Relaxed surfaces of Fe9O10 (P-1)

Miller indices refer to the conventional cell with roughly a = 5.4 Å, b = 6.1 Å, c = 6.9 Å, alpha = 103.3°, beta = 97.4°, gamma = 107.4°. A slab's termination, or an adsorbate's site, needn't be the most stable one. Unless it was free, the lattice is the bulk crystal's, which may come from another functional.

A (10-3) slab with H added as an adsorbate (Fe36HO40, net moment 23 μB), relaxed in r2SCAN+U with the first 19 atoms held:
77
Lattice="6.1003 0 0 -0.2647 15.0942 0 0 0 20.9468" pbc="T T F"
O 1.599 4.383 5.794
Fe 2.995 2.847 5.947
Fe 5.812 8.969 5.911
O 1.186 10.39 5.896
Fe 0.047 0.056 5.955
O 1.273 1.61 5.978
O 4.707 4.578 5.954
Fe -0.01 5.99 6.015
O 1.315 7.409 5.96
O 4.269 7.653 6.049
Fe 2.729 9.031 5.979
Fe 2.973 12.218 6.011
O 4.691 13.503 6.035
O 4.661 1.74 6.083
Fe 2.925 5.903 6.057
O 4.366 10.721 6.056
Fe -0.111 11.985 6.148
O 1.325 13.284 6.064
Fe 0.056 3.142 6.204
O -0.126 8.973 8.041
Fe 4.577 1.443 8.064
Fe 1.579 1.593 8.137
O 3.168 2.893 8.134
Fe 4.455 4.514 8.142
O 2.905 9.01 8.13
O -0.182 12.012 8.11
Fe 4.353 13.648 8.056
Fe 1.361 13.673 8.091
O 0.039 0.112 8.155
O 5.987 2.955 8.153
O 5.771 6.134 8.195
O 3.001 6.177 8.19
Fe 1.35 7.437 8.159
Fe 4.453 7.661 8.241
Fe 1.314 10.469 8.176
Fe 4.412 10.478 8.2
O 2.793 12.012 8.225
O 3.159 0.071 8.354
Fe 2.976 5.968 10.222
O 4.364 7.474 10.238
O 4.24 10.647 10.243
O 1.364 13.53 10.229
O 4.424 13.534 10.156
Fe 6.08 -0.001 10.346
O 4.599 1.644 10.293
Fe 2.996 3.008 10.292
Fe 0.023 3.153 10.293
O 4.475 4.602 10.308
Fe -0.022 6.079 10.254
O 1.62 7.436 10.303
Fe 2.869 9.053 10.311
O 1.404 10.689 10.302
Fe -0.199 12.035 10.308
Fe 2.913 12.173 10.309
Fe 3.067 0.037 10.414
O 1.402 1.477 10.361
O 1.572 4.512 10.407
Fe 1.319 10.429 12.241
Fe 4.534 7.701 12.335
O 2.873 11.833 12.331
O 2.727 0.074 12.449
O 3.131 6.003 12.398
O 0.012 6.174 12.36
Fe 1.389 7.566 12.447
O 5.826 0.183 12.54
Fe 4.343 1.542 12.495
Fe 1.404 1.622 12.523
O 3.097 3.024 12.549
Fe 1.607 4.589 12.536
Fe 4.654 4.579 12.466
O 2.753 9.028 12.49
Fe 4.507 10.714 12.452
O 0.143 12.008 12.478
Fe 1.541 13.43 12.455
O 0.08 3.196 12.579
O 5.876 9.209 12.646
H 5.303 14.452 12.968

A (10-3) slab with H added as an adsorbate (Fe36HO40, net moment 23 μB), relaxed in r2SCAN+U with the first 19 atoms held:
77
Lattice="6.1003 0 0 -0.2647 15.0942 0 0 0 20.9468" pbc="T T F"
O 1.599 4.383 5.794
Fe 2.995 2.847 5.947
Fe 5.812 8.969 5.911
O 1.186 10.39 5.896
Fe 0.047 0.056 5.955
O 1.273 1.61 5.978
O 4.707 4.578 5.954
Fe -0.01 5.99 6.015
O 1.315 7.409 5.96
O 4.269 7.653 6.049
Fe 2.729 9.031 5.979
Fe 2.973 12.218 6.011
O 4.691 13.503 6.035
O 4.661 1.74 6.083
Fe 2.925 5.903 6.057
O 4.366 10.721 6.056
Fe -0.111 11.985 6.148
O 1.325 13.284 6.064
Fe 0.056 3.142 6.204
O 0.072 0.131 8.147
Fe 4.598 1.422 8.056
Fe 1.595 1.583 8.116
O 3.175 2.894 8.142
O 5.994 2.966 8.142
Fe 4.444 4.512 8.129
O -0.137 8.97 8.051
O -0.174 11.987 8.111
O 2.804 11.986 8.143
Fe 4.364 13.617 8.075
Fe 1.381 13.652 8.099
O 5.751 6.134 8.205
O 2.974 6.175 8.186
Fe 1.329 7.456 8.162
Fe 4.439 7.673 8.237
O 2.897 9.002 8.151
Fe 1.337 10.487 8.182
Fe 4.399 10.484 8.23
O 3.167 0.074 8.345
O 4.522 13.558 10.122
Fe 0.01 3.17 10.247
Fe 2.938 5.954 10.189
Fe -0.063 6.083 10.245
O 4.317 7.458 10.248
O 1.352 13.546 10.242
O 1.465 1.526 10.348
O 4.64 1.647 10.283
Fe 3.026 2.979 10.297
O 4.447 4.595 10.306
O 1.582 7.418 10.329
Fe 2.854 9.058 10.345
O 1.312 10.59 10.345
O 4.215 10.61 10.316
Fe -0.193 12.017 10.277
Fe 2.85 12.158 10.322
O 1.558 4.497 10.39
Fe 2.899 15.046 10.382
Fe -0.261 15.062 10.369
Fe 1.508 1.583 12.319
Fe 1.493 10.533 12.258
O 2.834 0.084 12.396
O 3.028 5.865 12.408
O 5.927 6.279 12.391
Fe 1.358 7.489 12.438
Fe 4.384 7.639 12.365
Fe 4.524 11.103 12.426
O 0.098 0.314 12.535
Fe 4.537 1.33 12.496
O 3.082 2.839 12.541
O 0.101 3.219 12.542
Fe 1.595 4.513 12.53
Fe 4.609 4.499 12.453
O 2.758 8.893 12.54
O 0.132 11.983 12.519
Fe 1.315 13.597 12.504
O 2.798 11.889 12.559
O 5.923 9.233 12.868
H 5.898 9.271 13.832

A (10-3) slab with H added as an adsorbate (Fe36HO40, net moment 23 μB), relaxed in r2SCAN+U with the first 19 atoms held:
77
Lattice="6.1003 0 0 -0.2647 15.0942 0 0 0 20.9468" pbc="T T F"
O 1.599 4.383 5.794
Fe 2.995 2.847 5.947
Fe 5.812 8.969 5.911
O 1.186 10.39 5.896
Fe 0.047 0.056 5.955
O 1.273 1.61 5.978
O 4.707 4.578 5.954
Fe -0.01 5.99 6.015
O 1.315 7.409 5.96
O 4.269 7.653 6.049
Fe 2.729 9.031 5.979
Fe 2.973 12.218 6.011
O 4.691 13.503 6.035
O 4.661 1.74 6.083
Fe 2.925 5.903 6.057
O 4.366 10.721 6.056
Fe -0.111 11.985 6.148
O 1.325 13.284 6.064
Fe 0.056 3.142 6.204
O -0.144 8.97 8.049
Fe 4.582 1.439 8.062
Fe 1.592 1.595 8.125
O 3.175 2.904 8.129
O 5.994 2.96 8.139
Fe 4.448 4.525 8.128
O 2.892 9.007 8.134
O -0.176 11.999 8.103
Fe 4.364 13.621 8.061
Fe 1.383 13.656 8.082
O 0.053 0.12 8.225
O 5.747 6.139 8.202
O 2.97 6.178 8.188
Fe 1.325 7.452 8.16
Fe 1.32 10.474 8.185
Fe 4.405 10.479 8.227
O 2.814 12.009 8.196
O 3.162 0.078 8.333
Fe 4.427 7.678 8.252
O 4.42 13.457 10.111
Fe 0.005 3.168 10.243
Fe 2.925 5.965 10.201
Fe -0.074 6.089 10.25
O 1.363 13.56 10.214
O 1.503 1.578 10.319
O 4.624 1.652 10.266
Fe 3.021 3.009 10.294
O 4.442 4.599 10.3
O 1.568 7.428 10.322
O 4.308 7.451 10.258
Fe 2.846 9.06 10.337
O 4.238 10.607 10.294
O 1.428 10.72 10.288
Fe -0.162 11.998 10.3
Fe 2.871 12.144 10.338
O 1.543 4.51 10.387
Fe 2.893 15.058 10.377
Fe 5.835 15.05 10.373
Fe 1.487 1.61 12.278
O 2.903 12.041 12.325
O 2.806 0.113 12.386
O 0.05 0.321 12.396
O 3.012 5.86 12.398
O 5.918 6.267 12.392
Fe 1.311 7.524 12.435
Fe 4.346 7.647 12.384
Fe 1.484 10.512 12.424
Fe 4.559 11.087 12.429
Fe 4.501 1.38 12.488
O 3.067 2.859 12.54
O 0.081 3.214 12.539
Fe 1.56 4.538 12.531
Fe 4.59 4.518 12.451
O 0.15 12.019 12.542
Fe 1.348 13.581 12.473
O 2.726 8.887 12.565
O 5.788 9.2 12.932
H 5.779 9.214 13.897

A (10-3) slab with H added as an adsorbate (Fe36HO40, net moment 23 μB), relaxed in r2SCAN+U with the first 19 atoms held:
77
Lattice="6.1003 0 0 -0.2647 15.0942 0 0 0 20.9468" pbc="T T F"
O 1.599 4.383 5.794
Fe 2.995 2.847 5.947
Fe 5.812 8.969 5.911
O 1.186 10.39 5.896
Fe 0.047 0.056 5.955
O 1.273 1.61 5.978
O 4.707 4.578 5.954
Fe -0.01 5.99 6.015
O 1.315 7.409 5.96
O 4.269 7.653 6.049
Fe 2.729 9.031 5.979
Fe 2.973 12.218 6.011
O 4.691 13.503 6.035
O 4.661 1.74 6.083
Fe 2.925 5.903 6.057
O 4.366 10.721 6.056
Fe -0.111 11.985 6.148
O 1.325 13.284 6.064
Fe 0.056 3.142 6.204
O -0.146 8.975 8.049
Fe 4.594 1.448 8.064
Fe 1.605 1.6 8.121
O 3.192 2.907 8.132
O 6.012 2.959 8.139
Fe 4.468 4.526 8.128
O 2.885 9.004 8.124
O -0.198 12.012 8.102
Fe 4.348 13.622 8.063
Fe 1.373 13.66 8.086
O 0.053 0.114 8.233
O 5.769 6.138 8.196
O 2.997 6.177 8.188
Fe 1.341 7.44 8.155
Fe 1.29 10.47 8.202
Fe 4.382 10.486 8.213
O 2.772 12.003 8.213
O 3.166 0.083 8.32
Fe 4.44 7.674 8.254
O 4.365 13.469 10.135
Fe 0.061 3.181 10.241
Fe 2.981 5.969 10.209
O 1.356 13.579 10.236
O 1.545 1.583 10.316
O 4.663 1.654 10.26
Fe 3.066 3.014 10.311
O 4.493 4.591 10.293
Fe -0.027 6.078 10.256
O 1.603 7.409 10.313
O 4.354 7.453 10.254
Fe 2.818 9.041 10.314
O 4.174 10.627 10.266
O 1.321 10.755 10.327
Fe 5.85 12.041 10.281
O 1.617 4.507 10.395
Fe 2.82 12.132 10.357
Fe -0.247 15.067 10.377
Fe 2.907 15.088 10.362
Fe 1.541 1.649 12.283
O 2.887 0.136 12.39
O 0.11 0.322 12.397
O 3.174 5.911 12.414
O 0.012 6.143 12.365
Fe 1.264 7.638 12.425
Fe 4.448 7.611 12.39
Fe 1.171 10.429 12.383
Fe 4.225 10.486 12.429
O 2.745 11.871 12.365
Fe 4.579 1.421 12.491
O 3.142 2.88 12.54
O 0.173 3.202 12.53
Fe 4.686 4.519 12.456
Fe 1.635 4.628 12.536
O 2.72 8.938 12.512
O -0.091 12.304 12.505
Fe 1.5 13.612 12.452
O 5.711 9.192 12.753
H 5.253 12.799 12.844

A (10-3) slab with H added as an adsorbate (Fe36HO40, net moment 23 μB), relaxed in r2SCAN+U with the first 19 atoms held:
77
Lattice="6.1003 0 0 -0.2647 15.0942 0 0 0 20.9468" pbc="T T F"
O 1.599 4.383 5.794
Fe 2.995 2.847 5.947
Fe 5.812 8.969 5.911
O 1.186 10.39 5.896
Fe 0.047 0.056 5.955
O 1.273 1.61 5.978
O 4.707 4.578 5.954
Fe -0.01 5.99 6.015
O 1.315 7.409 5.96
O 4.269 7.653 6.049
Fe 2.729 9.031 5.979
Fe 2.973 12.218 6.011
O 4.691 13.503 6.035
O 4.661 1.74 6.083
Fe 2.925 5.903 6.057
O 4.366 10.721 6.056
Fe -0.111 11.985 6.148
O 1.325 13.284 6.064
Fe 0.056 3.142 6.204
O -0.151 8.977 8.05
Fe 4.596 1.45 8.07
Fe 1.612 1.605 8.123
O 3.197 2.906 8.142
O 6.015 2.963 8.139
Fe 4.471 4.527 8.13
O 2.883 9.004 8.126
O -0.198 12.013 8.1
Fe 4.348 13.636 8.05
Fe 1.378 13.668 8.081
O 0.058 0.117 8.222
O 5.768 6.142 8.2
O 2.994 6.177 8.19
Fe 1.34 7.437 8.158
Fe 1.287 10.465 8.194
Fe 4.38 10.485 8.214
O 2.768 12.002 8.214
O 3.171 0.083 8.334
Fe 4.437 7.67 8.258
O 4.373 13.485 10.116
Fe 0.078 3.179 10.244
Fe 2.976 5.969 10.218
O 1.357 13.566 10.223
O 1.567 1.578 10.316
O 4.696 1.65 10.267
Fe 3.087 3.008 10.33
O 4.495 4.591 10.29
Fe -0.037 6.079 10.269
O 1.592 7.412 10.319
O 4.339 7.459 10.253
Fe 2.808 9.036 10.319
O 4.151 10.635 10.271
O 1.298 10.742 10.325
Fe 5.835 12.057 10.268
Fe 2.828 12.152 10.332
O 1.626 4.502 10.399
Fe -0.223 15.074 10.36
Fe 2.914 15.075 10.392
Fe 1.627 1.666 12.286
Fe 1.106 10.47 12.29
O 2.723 11.991 12.342
O 0.223 0.25 12.399
O 2.98 0.185 12.393
O 3.182 5.9 12.416
O 0.002 6.134 12.362
Fe 4.36 7.594 12.413
Fe 1.119 7.75 12.403
Fe 4.142 10.502 12.442
Fe 4.667 1.384 12.492
O 3.198 2.9 12.53
O 0.201 3.169 12.532
Fe 4.694 4.498 12.457
Fe 1.624 4.66 12.539
O 2.631 8.992 12.52
O -0.16 12.252 12.493
Fe 1.431 13.656 12.466
O 5.601 9.169 12.749
H 5.131 12.679 12.808

A (10-3) slab with H added as an adsorbate (Fe36HO40, net moment 23 μB), relaxed in r2SCAN+U with the first 19 atoms held:
77
Lattice="6.1003 0 0 -0.2647 15.0942 0 0 0 20.9468" pbc="T T F"
O 1.599 4.383 5.794
Fe 2.995 2.847 5.947
Fe 5.812 8.969 5.911
O 1.186 10.39 5.896
Fe 0.047 0.056 5.955
O 1.273 1.61 5.978
O 4.707 4.578 5.954
Fe -0.01 5.99 6.015
O 1.315 7.409 5.96
O 4.269 7.653 6.049
Fe 2.729 9.031 5.979
Fe 2.973 12.218 6.011
O 4.691 13.503 6.035
O 4.661 1.74 6.083
Fe 2.925 5.903 6.057
O 4.366 10.721 6.056
Fe -0.111 11.985 6.148
O 1.325 13.284 6.064
Fe 0.056 3.142 6.204
O 0.061 0.129 8.144
Fe 4.583 1.419 8.053
Fe 1.595 1.583 8.112
O 3.176 2.893 8.143
O 5.993 2.957 8.145
Fe 4.457 4.51 8.128
O -0.125 8.971 8.053
O 2.903 8.996 8.14
O -0.183 11.996 8.117
O 2.794 11.987 8.147
Fe 1.37 13.643 8.105
Fe 4.346 13.616 8.077
O 5.771 6.127 8.199
O 2.999 6.171 8.182
Fe 1.344 7.449 8.156
Fe 4.458 7.675 8.241
Fe 1.333 10.49 8.198
Fe 4.398 10.485 8.222
O 3.152 0.073 8.363
O 4.492 13.572 10.133
Fe 0.033 3.18 10.247
Fe 2.988 5.95 10.181
Fe -0.012 6.063 10.241
O 4.362 7.447 10.249
O 4.628 1.639 10.293
Fe 3.035 2.972 10.304
O 4.48 4.577 10.303
O 1.628 7.394 10.319
Fe 2.849 9.043 10.316
O 4.208 10.618 10.294
Fe 5.871 12.017 10.307
Fe 2.842 12.155 10.339
O 1.327 13.537 10.255
Fe 5.799 15.091 10.32
O 1.442 1.517 10.355
O 1.616 4.483 10.395
O 1.327 10.605 10.364
Fe 2.856 15.033 10.415
Fe 1.478 1.636 12.329
Fe 4.534 7.592 12.347
Fe 1.306 10.408 12.28
O 2.72 0.056 12.416
O 3.175 5.922 12.431
O 0.03 6.125 12.353
Fe 1.383 7.556 12.444
Fe 4.565 10.51 12.393
Fe 0.899 13.735 12.443
Fe 4.457 1.331 12.502
O 3.091 2.844 12.546
O 0.161 3.207 12.538
Fe 4.685 4.496 12.453
Fe 1.647 4.598 12.532
O 2.77 9.004 12.492
O 0.102 11.947 12.497
O 0.018 0.334 12.57
O 2.956 11.756 12.578
O 5.93 9.095 12.701
H 3.093 12.506 13.168

A (10-3) slab with H added as an adsorbate (Fe36HO40, net moment 23 μB), relaxed in r2SCAN+U with the first 19 atoms held:
77
Lattice="6.1003 0 0 -0.2647 15.0942 0 0 0 20.9468" pbc="T T F"
O 1.599 4.383 5.794
Fe 2.995 2.847 5.947
Fe 5.812 8.969 5.911
O 1.186 10.39 5.896
Fe 0.047 0.056 5.955
O 1.273 1.61 5.978
O 4.707 4.578 5.954
Fe -0.01 5.99 6.015
O 1.315 7.409 5.96
O 4.269 7.653 6.049
Fe 2.729 9.031 5.979
Fe 2.973 12.218 6.011
O 4.691 13.503 6.035
O 4.661 1.74 6.083
Fe 2.925 5.903 6.057
O 4.366 10.721 6.056
Fe -0.111 11.985 6.148
O 1.325 13.284 6.064
Fe 0.056 3.142 6.204
Fe 4.573 1.447 8.064
Fe 1.596 1.606 8.12
O 3.18 2.909 8.132
O 5.998 2.956 8.142
Fe 4.462 4.527 8.128
O -0.137 8.969 8.053
O 2.891 9.007 8.129
O -0.181 12.006 8.106
Fe 4.359 13.636 8.056
Fe 1.369 13.667 8.076
O 0.049 0.123 8.209
O 5.763 6.136 8.205
O 2.991 6.175 8.189
Fe 1.34 7.436 8.161
Fe 1.301 10.462 8.206
Fe 4.407 10.47 8.212
O 2.797 12.017 8.196
O 3.154 0.085 8.336
Fe 4.437 7.673 8.267
O 4.39 13.48 10.114
Fe 0.032 3.181 10.244
Fe 2.961 5.964 10.211
O 1.345 13.559 10.213
O 1.501 1.571 10.318
O 4.625 1.642 10.268
Fe 3.034 3.005 10.312
O 4.463 4.577 10.292
Fe -0.049 6.071 10.266
O 1.596 7.403 10.324
O 4.33 7.451 10.263
Fe 2.818 9.053 10.331
O 4.215 10.636 10.261
O 1.452 10.762 10.329
Fe -0.198 11.999 10.32
Fe 2.862 12.153 10.258
Fe 5.814 15.086 10.326
O 1.598 4.494 10.395
Fe 2.859 15.057 10.395
Fe 1.489 1.65 12.283
O -0.008 6.098 12.347
O 2.731 0.056 12.396
O 0.008 0.304 12.402
O 3.155 5.884 12.428
Fe 4.352 7.578 12.428
Fe 1.141 7.709 12.401
Fe 4.53 10.526 12.395
O 3.039 12.033 12.361
Fe 0.988 13.7 12.438
Fe 4.472 1.374 12.493
O 3.095 2.84 12.543
O 0.143 3.179 12.527
Fe 4.664 4.497 12.455
Fe 1.593 4.645 12.536
O 2.65 9.041 12.506
Fe 1.306 10.516 12.485
O 0.026 12.009 12.483
O 5.695 9.018 12.802
H 3.449 12.805 12.773

A (10-3) slab with H added as an adsorbate (Fe36HO40, net moment 23 μB), relaxed in r2SCAN+U with the first 19 atoms held:
77
Lattice="6.1003 0 0 -0.2647 15.0942 0 0 0 20.9468" pbc="T T F"
O 1.599 4.383 5.794
Fe 2.995 2.847 5.947
Fe 5.812 8.969 5.911
O 1.186 10.39 5.896
Fe 0.047 0.056 5.955
O 1.273 1.61 5.978
O 4.707 4.578 5.954
Fe -0.01 5.99 6.015
O 1.315 7.409 5.96
O 4.269 7.653 6.049
Fe 2.729 9.031 5.979
Fe 2.973 12.218 6.011
O 4.691 13.503 6.035
O 4.661 1.74 6.083
Fe 2.925 5.903 6.057
O 4.366 10.721 6.056
Fe -0.111 11.985 6.148
O 1.325 13.284 6.064
Fe 0.056 3.142 6.204
O -0.128 8.973 8.043
Fe 4.577 1.444 8.062
Fe 1.577 1.591 8.138
O 3.163 2.891 8.133
Fe 4.448 4.513 8.138
O 2.903 9.012 8.129
O -0.173 12.014 8.109
Fe 4.361 13.649 8.056
Fe 1.37 13.674 8.092
O 0.042 0.113 8.158
O 5.982 2.953 8.152
O 5.762 6.135 8.195
O 2.992 6.179 8.188
Fe 1.344 7.439 8.155
Fe 4.446 7.662 8.242
Fe 1.318 10.472 8.175
Fe 4.418 10.478 8.199
O 2.804 12.014 8.226
O 3.166 0.067 8.356
Fe 2.946 5.967 10.223
Fe -0.046 6.076 10.247
O 4.344 7.47 10.244
O 4.256 10.641 10.237
O 1.379 13.527 10.228
O 4.455 13.532 10.157
O 4.589 1.648 10.302
Fe 2.97 3.002 10.291
Fe -0.005 3.16 10.295
O 4.436 4.603 10.301
O 1.602 7.441 10.295
Fe 2.866 9.056 10.309
O 1.423 10.687 10.301
Fe -0.175 12.04 10.308
Fe 2.935 12.174 10.304
Fe 3.09 0.028 10.42
O 1.402 1.47 10.36
O 1.55 4.505 10.396
Fe 5.827 15.089 10.352
Fe 1.362 10.428 12.242
O -0.039 6.213 12.34
Fe 4.527 7.747 12.322
O 2.918 11.8 12.331
O 2.869 0 12.426
O 3.052 5.977 12.393
Fe 1.377 7.566 12.436
Fe 4.569 10.734 12.442
Fe 1.638 13.411 12.448
Fe 1.487 1.631 12.505
Fe 4.391 1.586 12.498
Fe 1.505 4.596 12.529
Fe 4.575 4.619 12.471
O 2.773 9 12.488
O 0.2 12.018 12.477
O 5.956 0.309 12.598
O 2.995 2.961 12.581
O -0.036 3.262 12.553
O 5.911 9.224 12.651
H 5.477 14.59 13.073

A (10-3) slab with H added as an adsorbate (Fe36HO40, net moment 23 μB), relaxed in r2SCAN+U with the first 19 atoms held:
77
Lattice="6.1003 0 0 -0.2647 15.0942 0 0 0 20.9468" pbc="T T F"
O 1.599 4.383 5.794
Fe 2.995 2.847 5.947
Fe 5.812 8.969 5.911
O 1.186 10.39 5.896
Fe 0.047 0.056 5.955
O 1.273 1.61 5.978
O 4.707 4.578 5.954
Fe -0.01 5.99 6.015
O 1.315 7.409 5.96
O 4.269 7.653 6.049
Fe 2.729 9.031 5.979
Fe 2.973 12.218 6.011
O 4.691 13.503 6.035
O 4.661 1.74 6.083
Fe 2.925 5.903 6.057
O 4.366 10.721 6.056
Fe -0.111 11.985 6.148
O 1.325 13.284 6.064
Fe 0.056 3.142 6.204
O -0.129 8.973 8.041
Fe 4.57 1.454 8.064
Fe 1.585 1.605 8.148
O 3.178 2.906 8.123
O 5.994 2.955 8.149
Fe 4.464 4.523 8.141
O 2.902 9.009 8.127
O -0.18 12.014 8.107
Fe 4.343 13.639 8.056
Fe 1.375 13.665 8.077
O 0.032 0.107 8.214
O 5.773 6.139 8.194
O 3.002 6.178 8.19
Fe 1.35 7.438 8.158
Fe 4.45 7.666 8.242
Fe 1.304 10.465 8.175
Fe 4.411 10.478 8.204
O 2.782 12 8.211
O 3.155 0.081 8.34
O 4.364 13.491 10.134
Fe 2.977 5.977 10.222
O 4.361 7.48 10.239
O 4.225 10.638 10.242
O 1.35 13.551 10.22
Fe 0 0.002 10.315
O 1.471 1.543 10.349
O 4.618 1.658 10.281
Fe 3.013 3.029 10.285
Fe 0.041 3.156 10.287
O 4.482 4.613 10.309
Fe -0.021 6.085 10.255
O 1.616 7.439 10.304
Fe 2.857 9.057 10.311
O 1.381 10.693 10.295
Fe 5.871 12.077 10.309
Fe 2.886 12.158 10.298
Fe 3.082 0.04 10.407
O 1.575 4.532 10.413
Fe 1.303 10.438 12.233
Fe 4.528 7.705 12.336
O 2.858 11.827 12.325
O 2.746 0.083 12.442
O 5.843 0.177 12.421
O 3.132 6.01 12.401
O 0.013 6.179 12.366
Fe 1.385 7.573 12.447
Fe 4.496 10.711 12.441
Fe 1.557 13.437 12.449
Fe 1.437 1.641 12.497
Fe 4.37 1.577 12.476
Fe 1.609 4.597 12.539
Fe 4.66 4.59 12.468
O 2.744 9.032 12.489
O 0.136 12.029 12.467
O 3.109 3.036 12.564
O 0.084 3.189 12.584
O 5.869 9.217 12.645
H 5.282 14.451 12.84

A (10-3) slab with H added as an adsorbate (Fe36HO40, net moment 23 μB), relaxed in r2SCAN+U with the first 19 atoms held:
77
Lattice="6.1003 0 0 -0.2647 15.0942 0 0 0 20.9468" pbc="T T F"
O 1.599 4.383 5.794
Fe 2.995 2.847 5.947
Fe 5.812 8.969 5.911
O 1.186 10.39 5.896
Fe 0.047 0.056 5.955
O 1.273 1.61 5.978
O 4.707 4.578 5.954
Fe -0.01 5.99 6.015
O 1.315 7.409 5.96
O 4.269 7.653 6.049
Fe 2.729 9.031 5.979
Fe 2.973 12.218 6.011
O 4.691 13.503 6.035
O 4.661 1.74 6.083
Fe 2.925 5.903 6.057
O 4.366 10.721 6.056
Fe -0.111 11.985 6.148
O 1.325 13.284 6.064
Fe 0.056 3.142 6.204
O -0.121 8.968 8.039
O 0.031 0.105 8.146
Fe 4.571 1.439 8.061
Fe 1.574 1.592 8.132
O 3.167 2.896 8.128
O 5.986 2.953 8.15
Fe 4.458 4.511 8.138
O 2.913 9.002 8.129
O -0.182 12.016 8.125
Fe 4.346 13.648 8.06
Fe 1.355 13.671 8.086
O 5.777 6.13 8.194
O 3.007 6.172 8.187
Fe 1.356 7.433 8.158
Fe 4.461 7.656 8.239
Fe 1.319 10.462 8.18
Fe 4.413 10.474 8.177
O 2.794 12.007 8.217
O 3.138 0.075 8.337
Fe 2.983 5.958 10.217
O 4.372 7.467 10.236
O 4.299 10.67 10.22
O 1.338 13.491 10.231
O 4.362 13.581 10.153
O 1.401 1.472 10.347
O 4.594 1.644 10.282
Fe 2.995 3.004 10.284
Fe 0.024 3.147 10.285
O 4.479 4.597 10.305
Fe -0.015 6.069 10.252
O 1.631 7.422 10.301
Fe 2.896 9.038 10.306
O 1.475 10.633 10.288
Fe -0.202 12.011 10.325
Fe 2.924 12.168 10.295
Fe 5.804 15.078 10.334
Fe 3.052 0.029 10.399
O 1.575 4.507 10.404
Fe 1.348 10.414 12.219
Fe 4.552 7.681 12.339
O 2.896 11.808 12.322
O 2.721 0.068 12.444
O 3.136 5.99 12.397
O 0.022 6.167 12.358
Fe 1.41 7.55 12.437
Fe 4.533 10.692 12.424
O 0.167 12.008 12.434
Fe 1.583 13.413 12.448
O 5.816 0.171 12.506
Fe 4.339 1.53 12.473
Fe 1.395 1.614 12.512
O 3.092 3.007 12.545
Fe 1.609 4.574 12.535
Fe 4.652 4.559 12.464
O 2.782 9.008 12.485
O 0.079 3.184 12.576
O 5.894 9.203 12.63
H 5.292 14.454 12.961

A (10-3) slab with H added as an adsorbate (Fe36HO40, net moment 23 μB), relaxed in r2SCAN+U with the first 19 atoms held:
77
Lattice="6.1003 0 0 -0.2647 15.0942 0 0 0 20.9468" pbc="T T F"
O 1.599 4.383 5.794
Fe 2.995 2.847 5.947
Fe 5.812 8.969 5.911
O 1.186 10.39 5.896
Fe 0.047 0.056 5.955
O 1.273 1.61 5.978
O 4.707 4.578 5.954
Fe -0.01 5.99 6.015
O 1.315 7.409 5.96
O 4.269 7.653 6.049
Fe 2.729 9.031 5.979
Fe 2.973 12.218 6.011
O 4.691 13.503 6.035
O 4.661 1.74 6.083
Fe 2.925 5.903 6.057
O 4.366 10.721 6.056
Fe -0.111 11.985 6.148
O 1.325 13.284 6.064
Fe 0.056 3.142 6.204
Fe 4.577 1.439 8.061
Fe 1.589 1.593 8.117
O 3.17 2.894 8.14
O 5.992 2.956 8.145
Fe 4.455 4.518 8.128
O -0.131 8.967 8.054
O 2.896 9.007 8.131
O -0.175 12.005 8.11
Fe 4.366 13.644 8.05
Fe 1.361 13.673 8.088
O 0.051 0.126 8.156
O 5.763 6.132 8.205
O 2.992 6.171 8.186
Fe 1.342 7.433 8.163
Fe 1.311 10.463 8.207
Fe 4.415 10.468 8.209
O 2.815 12.031 8.209
O 3.155 0.074 8.348
Fe 4.44 7.666 8.265
O 4.44 13.524 10.13
Fe 0.023 3.18 10.25
Fe 2.962 5.95 10.21
O 1.358 13.54 10.224
O 1.435 1.502 10.345
O 4.619 1.62 10.276
Fe 3.018 2.976 10.313
O 4.457 4.561 10.288
Fe -0.051 6.061 10.266
O 1.602 7.39 10.32
O 4.33 7.444 10.26
Fe 2.833 9.045 10.332
O 1.485 10.749 10.329
O 4.239 10.651 10.256
Fe -0.164 11.968 10.324
Fe 2.887 12.158 10.26
Fe 5.782 15.068 10.333
O 1.6 4.47 10.39
Fe 2.842 15.053 10.405
Fe 1.473 1.641 12.322
O -0.009 6.096 12.34
O 2.729 0.043 12.404
O 3.161 5.87 12.422
Fe 4.35 7.569 12.433
Fe 1.135 7.717 12.386
Fe 4.572 10.531 12.4
O 3.074 12.008 12.358
O 0.017 0.318 12.543
Fe 4.467 1.341 12.505
O 3.084 2.818 12.535
O 0.14 3.185 12.525
Fe 4.661 4.481 12.453
Fe 1.588 4.647 12.535
O 2.664 9.029 12.503
Fe 1.355 10.527 12.495
O 0.053 11.999 12.49
Fe 0.942 13.728 12.46
O 5.702 9.008 12.802
H 3.404 12.801 12.799
